Relaxed surfaces of TaPd3 (I4/mmm)

Miller indices refer to the conventional cell with roughly a = 3.9 Å, c = 8.0 Å. A slab's termination, or an adsorbate's site, needn't be the most stable one. Unless it was free, the lattice is the bulk crystal's, which may come from another functional.

A (112) slab (21 Pd and 7 Ta atoms), relaxed in r2SCAN:
28
Lattice="4.8593 0 0 0 5.5074 0 0 0 28.5131" pbc="T T F"
Pd 4.835 2.754 7.376
Pd 2.466 1.39 7.453
Pd 2.466 4.118 7.453
Ta 4.856 0 7.649
Ta 3.321 2.754 9.609
Pd 3.284 0 9.727
Pd 0.862 1.384 9.733
Pd 0.862 4.123 9.733
Ta 1.73 0 12.015
Pd 4.165 1.382 11.987
Pd 1.743 2.754 11.99
Pd 4.165 4.125 11.987
Pd 0.178 0 14.257
Pd 2.608 1.377 14.257
Ta 0.178 2.754 14.257
Pd 2.608 4.13 14.257
Ta 3.485 0 16.498
Pd 1.05 1.382 16.527
Pd 3.472 2.754 16.523
Pd 1.05 4.125 16.527
Pd 1.931 0 18.786
Pd 4.354 1.384 18.78
Pd 4.354 4.123 18.78
Ta 1.894 2.754 18.904
Ta 0.359 0 20.865
Pd 2.749 1.39 21.06
Pd 0.38 2.754 21.138
Pd 2.749 4.118 21.06

A (001) slab (24 Pd and 8 Ta atoms), relaxed in r2SCAN:
32
Lattice="5.5074 0 0 0 5.5074 0 0 0 30.915" pbc="T T F"
Pd 1.377 1.377 7.673
Pd 1.377 4.131 7.673
Pd 5.067 0 9.147
Pd 3.194 2.754 9.147
Ta 2.581 0 9.527
Ta 0.173 2.754 9.527
Pd 1.377 1.377 11.442
Pd 4.131 1.377 11.435
Pd 1.377 4.131 11.442
Pd 4.131 4.131 11.435
Pd 2.746 0 13.451
Ta 5.475 0 13.461
Pd 0.007 2.754 13.451
Ta 2.786 2.754 13.461
Pd 1.377 1.377 15.456
Pd 4.131 1.377 15.459
Pd 1.377 4.131 15.456
Pd 4.131 4.131 15.459
Ta 2.721 0 17.454
Pd 5.5 0 17.464
Ta 0.033 2.754 17.454
Pd 2.761 2.754 17.464
Pd 1.377 1.377 19.48
Pd 4.131 1.377 19.474
Pd 1.377 4.131 19.48
Pd 4.131 4.131 19.474
Ta 5.334 0 21.388
Ta 2.927 2.754 21.388
Pd 2.313 0 21.768
Pd 0.441 2.754 21.768
Pd 4.131 1.377 23.242
Pd 4.131 4.131 23.242

A (114) slab (42 Pd and 14 Ta atoms), relaxed in r2SCAN:
56
Lattice="5.5074 0 0 0 13.6178 0 0 0 26.2345" pbc="T T F"
Pd 1.375 2.457 7.545
Pd 4.133 2.457 7.545
Pd 2.754 4.661 8.201
Pd 0 11.238 8.301
Ta 0 4.532 8.483
Ta 2.754 11.502 8.52
Pd 1.363 0.046 9.069
Pd 4.144 0.046 9.069
Pd 1.393 6.934 9.109
Pd 4.114 6.934 9.109
Pd 2.754 9.234 9.64
Ta 2.754 2.402 9.773
Pd 0 2.282 9.896
Ta 0 9.134 9.851
Pd 1.385 4.632 10.708
Pd 4.123 4.632 10.708
Pd 1.37 11.446 10.725
Pd 4.137 11.446 10.725
Ta 0 0.146 11.54
Pd 2.754 0.124 11.501
Pd 0 6.912 11.502
Ta 2.754 6.956 11.462
Pd 1.384 2.415 12.325
Pd 4.123 2.415 12.325
Pd 1.378 9.214 12.269
Pd 4.129 9.214 12.269
Ta 0 4.709 13.117
Pd 2.754 4.709 13.117
Pd 0 11.517 13.117
Ta 2.754 11.517 13.117
Pd 1.384 7.002 13.909
Pd 4.123 7.002 13.909
Pd 1.378 0.203 13.965
Pd 4.129 0.203 13.965
Pd 0 2.505 14.733
Ta 0 9.271 14.694
Pd 2.754 9.293 14.734
Ta 2.754 2.461 14.772
Pd 1.385 4.785 15.527
Pd 4.123 4.785 15.527
Pd 1.37 11.589 15.51
Pd 4.137 11.589 15.51
Pd 0 7.136 16.338
Ta 0 0.283 16.383
Ta 2.754 7.016 16.461
Pd 2.754 0.183 16.595
Pd 1.393 2.483 17.126
Pd 4.114 2.483 17.126
Pd 1.363 9.371 17.165
Pd 4.144 9.371 17.165
Ta 2.754 11.533 17.715
Ta 0 4.885 17.751
Pd 0 11.797 17.934
Pd 2.754 4.756 18.034
Pd 1.375 6.96 18.69
Pd 4.133 6.96 18.69

A (111) slab (48 Pd and 16 Ta atoms), relaxed in r2SCAN:
64
Lattice="5.5074 0 0 0 16.9355 0 0 0 25.316" pbc="T T F"
Pd 1.382 2.264 7.588
Pd 4.125 2.264 7.588
Pd 0 8.384 8.053
Pd 2.754 16.868 8.07
Ta 2.754 8.335 8.339
Ta 0 0.017 8.358
Pd 1.374 6.121 8.725
Pd 4.133 6.121 8.725
Pd 1.381 14.635 8.776
Pd 4.127 14.635 8.776
Pd 2.754 12.269 9.317
Pd 0 3.806 9.353
Ta 2.754 3.766 9.485
Ta 0 12.325 9.58
Pd 1.373 9.948 9.904
Pd 4.134 9.948 9.904
Pd 1.382 1.425 10.139
Pd 4.125 1.425 10.139
Ta 0 7.588 10.566
Ta 2.754 16.024 10.628
Pd 2.754 7.54 10.709
Pd 0 16.033 10.793
Pd 1.373 5.217 11.357
Pd 4.134 5.217 11.357
Pd 1.381 13.703 11.384
Pd 4.126 13.703 11.384
Ta 2.754 11.359 11.846
Ta 0 2.929 11.947
Pd 2.754 2.888 12.041
Pd 0 11.337 11.978
Pd 1.368 9.019 12.584
Pd 4.139 9.019 12.584
Pd 1.386 0.548 12.732
Pd 4.122 0.548 12.732
Pd 0 6.68 13.275
Pd 2.754 15.166 13.338
Ta 2.754 6.638 13.369
Ta 0 15.144 13.47
Pd 1.372 12.8 13.932
Pd 4.135 12.8 13.932
Pd 1.38 4.35 13.959
Pd 4.127 4.35 13.959
Pd 2.754 10.47 14.523
Pd 0 2.027 14.607
Ta 0 10.479 14.688
Ta 2.754 1.98 14.75
Pd 1.372 8.143 15.177
Pd 4.136 8.143 15.177
Pd 1.38 16.555 15.412
Pd 4.127 16.555 15.412
Ta 2.754 14.178 15.736
Ta 0 5.802 15.831
Pd 2.754 5.762 15.963
Pd 0 14.234 15.999
Pd 1.373 11.868 16.54
Pd 4.134 11.868 16.54
Pd 1.38 3.447 16.591
Pd 4.128 3.447 16.591
Ta 0 1.233 16.977
Ta 2.754 9.55 16.958
Pd 0 9.635 17.246
Pd 2.754 1.183 17.263
Pd 1.372 7.304 17.728
Pd 4.136 7.304 17.728
